Relaxed crystal structures

Mn6Fe2Co (Amm2), relaxed in r2SCAN:
{"group": "Amm2", "cell": {"a": 3.163, "b": 12.053, "c": 12.186}, "sites": [["Mn", "2a", 0, 0, 0], ["Mn", "2a", 0, 0, 0.3334], ["Mn", "4d", 0, 0.1622, 0.5007], ["Mn", "4d", 0, 0.1654, 0.1673], ["Mn", "4e", 0.5, 0.1646, 0.6696], ["Mn", "4e", 0.5, 0.1657, 0.9976], ["Mn", "4e", 0.5, 0.1692, 0.3344], ["Fe", "2a", 0, 0, 0.6646], ["Fe", "2b", 0.5, 0, 0.8271], ["Fe", "4d", 0, 0.1583, 0.8315], ["Co", "2b", 0.5, 0, 0.1645], ["Co", "2b", 0.5, 0, 0.4999]]}
